Relaxed surfaces of Fe2Co2Ge (R-3m)

Miller indices refer to the conventional cell with roughly a = 4.0 Å, c = 25.0 Å. A slab's termination, or an adsorbate's site, needn't be the most stable one. Unless it was free, the lattice is the bulk crystal's, which may come from another functional.

A (11-20) slab with H added as an adsorbate (20 Co, 20 Fe, 10 Ge and 1 H atoms, net moment 78.9 μB), relaxed in RPBE with the first 30 atoms held:
51
Lattice="7.0619 0 0 2.354 8.3784 0 0 0 22.2944" pbc="T T F"
Ge 4.723 1.654 5.665
Ge 4.693 6.724 5.665
Fe 0 0 5.839
Fe 4.708 4.189 5.835
Co 2.38 0.798 5.941
Co 7.035 2.557 5.94
Fe 2.323 3.338 5.851
Fe 7.093 5.041 5.851
Co 2.381 5.821 5.94
Co 7.036 7.581 5.941
Fe 3.531 0 7.873
Co 5.88 0.818 7.868
Ge 1.176 1.671 7.865
Co 3.541 2.513 7.856
Fe 5.863 3.359 7.857
Fe 1.177 4.189 7.857
Fe 3.552 5.019 7.857
Co 5.875 5.865 7.856
Ge 8.24 6.708 7.865
Co 3.536 7.56 7.868
Fe 0 0 9.897
Co 2.342 0.829 9.897
Ge 4.705 1.679 9.897
Co 7.067 2.516 9.897
Fe 2.367 3.364 9.897
Fe 4.708 4.189 9.897
Fe 7.049 5.015 9.897
Co 2.349 5.862 9.897
Ge 4.711 6.699 9.897
Co 7.074 7.55 9.897
Co 5.883 0.814 11.931
Ge 1.178 1.67 11.929
Co 3.538 2.516 11.941
Fe 5.864 3.359 11.936
Fe 8.234 4.191 11.943
Fe 3.545 5.027 11.942
Co 5.877 5.864 11.943
Ge 8.24 6.707 11.901
Co 3.535 7.561 11.932
Fe 5.891 8.376 11.924
Co 2.397 0.795 13.857
Co 7.039 2.552 13.851
Fe 2.314 3.337 13.947
Fe 4.699 4.191 13.943
Co 2.358 5.849 13.866
Co 7.064 7.56 13.868
Fe 0.017 0.022 13.983
Fe 7.082 5.033 13.973
Ge 4.736 1.646 14.118
Ge 4.696 6.718 14.115
H 8.124 6.559 14.808

A (11-20) slab with H added as an adsorbate (20 Co, 20 Fe, 10 Ge and 1 H atoms, net moment 79.1 μB), relaxed in RPBE with the first 30 atoms held:
51
Lattice="7.0619 0 0 2.354 8.3784 0 0 0 22.2944" pbc="T T F"
Ge 4.723 1.654 5.665
Ge 4.693 6.724 5.665
Fe 0 0 5.839
Fe 4.708 4.189 5.835
Co 2.38 0.798 5.941
Co 7.035 2.557 5.94
Fe 2.323 3.338 5.851
Fe 7.093 5.041 5.851
Co 2.381 5.821 5.94
Co 7.036 7.581 5.941
Fe 3.531 0 7.873
Co 5.88 0.818 7.868
Ge 1.176 1.671 7.865
Co 3.541 2.513 7.856
Fe 5.863 3.359 7.857
Fe 1.177 4.189 7.857
Fe 3.552 5.019 7.857
Co 5.875 5.865 7.856
Ge 8.24 6.708 7.865
Co 3.536 7.56 7.868
Fe 0 0 9.897
Co 2.342 0.829 9.897
Ge 4.705 1.679 9.897
Co 7.067 2.516 9.897
Fe 2.367 3.364 9.897
Fe 4.708 4.189 9.897
Fe 7.049 5.015 9.897
Co 2.349 5.862 9.897
Ge 4.711 6.699 9.897
Co 7.074 7.55 9.897
Fe 3.535 0.001 11.922
Co 5.89 0.833 11.942
Ge 1.178 1.67 11.931
Fe 5.858 3.356 11.929
Fe 8.238 4.19 11.934
Fe 3.55 5.025 11.932
Co 5.885 5.859 11.949
Ge 8.243 6.712 11.925
Co 3.542 7.561 11.925
Co 3.534 2.519 11.952
Co 2.38 0.777 13.855
Co 7.023 2.519 13.874
Fe 4.679 4.176 13.942
Co 2.383 5.833 13.853
Co 7.037 7.56 13.852
Fe 2.322 3.329 13.955
Fe 7.094 5.034 13.961
Fe 2.356 8.361 13.963
Ge 4.711 1.643 14.127
Ge 4.705 6.702 14.126
H 7.801 3.579 14.914

A (11-20) slab with N added as an adsorbate (20 Co, 20 Fe, 10 Ge and 1 N atoms, net moment 77.1 μB), relaxed in RPBE with the first 30 atoms held:
51
Lattice="7.0619 0 0 2.354 8.3784 0 0 0 22.2944" pbc="T T F"
Ge 4.723 1.654 5.665
Ge 4.693 6.724 5.665
Fe 0 0 5.839
Fe 4.708 4.189 5.835
Co 2.38 0.798 5.941
Co 7.035 2.557 5.94
Fe 2.323 3.338 5.851
Fe 7.093 5.041 5.851
Co 2.381 5.821 5.94
Co 7.036 7.581 5.941
Fe 3.531 0 7.873
Co 5.88 0.818 7.868
Ge 1.176 1.671 7.865
Co 3.541 2.513 7.856
Fe 5.863 3.359 7.857
Fe 1.177 4.189 7.857
Fe 3.552 5.019 7.857
Co 5.875 5.865 7.856
Ge 8.24 6.708 7.865
Co 3.536 7.56 7.868
Fe 0 0 9.897
Co 2.342 0.829 9.897
Ge 4.705 1.679 9.897
Co 7.067 2.516 9.897
Fe 2.367 3.364 9.897
Fe 4.708 4.189 9.897
Fe 7.049 5.015 9.897
Co 2.349 5.862 9.897
Ge 4.711 6.699 9.897
Co 7.074 7.55 9.897
Fe 3.536 0.007 11.918
Co 5.889 0.826 11.925
Ge 1.191 1.685 11.923
Co 3.54 2.521 11.932
Fe 5.869 3.362 11.931
Fe 8.239 4.193 11.936
Fe 3.562 5.022 11.942
Co 5.878 5.869 11.924
Ge 8.249 6.703 11.948
Co 3.536 7.564 11.931
Co 2.369 0.824 13.848
Co 7.007 2.495 13.849
Fe 4.752 4.198 13.918
Co 2.419 5.927 13.899
Co 7.026 7.596 13.85
Fe 7.056 0.032 13.958
Fe 2.299 3.361 14.013
Fe 7.107 5.053 14.007
Ge 4.682 1.675 14.107
Ge 4.721 6.736 14.094
N 1.571 4.734 14.945

A (11-20) slab with N added as an adsorbate (20 Co, 20 Fe, 10 Ge and 1 N atoms, net moment 78 μB), relaxed in RPBE with the first 30 atoms held:
51
Lattice="7.0619 0 0 2.354 8.3784 0 0 0 22.2944" pbc="T T F"
Ge 4.723 1.654 5.665
Ge 4.693 6.724 5.665
Fe 0 0 5.839
Fe 4.708 4.189 5.835
Co 2.38 0.798 5.941
Co 7.035 2.557 5.94
Fe 2.323 3.338 5.851
Fe 7.093 5.041 5.851
Co 2.381 5.821 5.94
Co 7.036 7.581 5.941
Fe 3.531 0 7.873
Co 5.88 0.818 7.868
Ge 1.176 1.671 7.865
Co 3.541 2.513 7.856
Fe 5.863 3.359 7.857
Fe 1.177 4.189 7.857
Fe 3.552 5.019 7.857
Co 5.875 5.865 7.856
Ge 8.24 6.708 7.865
Co 3.536 7.56 7.868
Fe 0 0 9.897
Co 2.342 0.829 9.897
Ge 4.705 1.679 9.897
Co 7.067 2.516 9.897
Fe 2.367 3.364 9.897
Fe 4.708 4.189 9.897
Fe 7.049 5.015 9.897
Co 2.349 5.862 9.897
Ge 4.711 6.699 9.897
Co 7.074 7.55 9.897
Fe 3.531 0 11.889
Co 5.901 0.838 11.943
Ge 1.181 1.662 11.937
Co 3.556 2.492 11.918
Fe 5.87 3.365 11.926
Fe 3.546 5.013 11.926
Co 5.86 5.886 11.918
Ge 8.235 6.717 11.937
Co 3.515 7.541 11.943
Fe 1.177 4.189 12.036
Co 2.422 0.738 13.847
Co 6.994 7.64 13.847
Co 7.106 2.613 13.886
Fe 4.708 4.189 13.908
Co 2.31 5.766 13.886
Fe 0 0 13.971
Fe 2.603 3.111 13.999
Fe 6.813 5.267 13.999
Ge 4.797 1.678 14.144
Ge 4.619 6.7 14.144
N 1.177 4.189 14.236

A (11-20) slab (20 Co, 20 Fe and 10 Ge atoms, net moment 79.1 μB), relaxed in RPBE with the first 30 atoms held:
50
Lattice="7.0619 0 0 2.354 8.3784 0 0 0 22.2944" pbc="T T F"
Ge 4.723 1.654 5.665
Ge 4.693 6.724 5.665
Fe 0 0 5.839
Fe 4.708 4.189 5.835
Co 2.38 0.798 5.941
Co 7.035 2.557 5.94
Fe 2.323 3.338 5.851
Fe 7.093 5.041 5.851
Co 2.381 5.821 5.94
Co 7.036 7.581 5.941
Fe 3.531 0 7.873
Co 5.88 0.818 7.868
Ge 1.176 1.671 7.865
Co 3.541 2.513 7.856
Fe 5.863 3.359 7.857
Fe 1.177 4.189 7.857
Fe 3.552 5.019 7.857
Co 5.875 5.865 7.856
Ge 8.24 6.708 7.865
Co 3.536 7.56 7.868
Fe 0 0 9.897
Co 2.342 0.829 9.897
Ge 4.705 1.679 9.897
Co 7.067 2.516 9.897
Fe 2.367 3.364 9.897
Fe 4.708 4.189 9.897
Fe 7.049 5.015 9.897
Co 2.349 5.862 9.897
Ge 4.711 6.699 9.897
Co 7.074 7.55 9.897
Fe 3.532 0.002 11.92
Co 5.881 0.82 11.927
Ge 1.177 1.672 11.928
Co 3.541 2.515 11.941
Fe 5.863 3.359 11.936
Fe 1.177 4.191 11.942
Fe 3.55 5.021 11.937
Co 5.876 5.866 11.942
Ge 8.241 6.709 11.928
Co 3.537 7.56 11.927
Co 2.383 0.801 13.854
Co 7.036 2.56 13.854
Fe 2.322 3.341 13.946
Fe 7.097 5.046 13.948
Co 2.38 5.826 13.854
Co 7.035 7.581 13.853
Fe 0.001 0.001 13.957
Fe 4.706 4.191 13.96
Ge 4.726 1.656 14.126
Ge 4.691 6.727 14.126
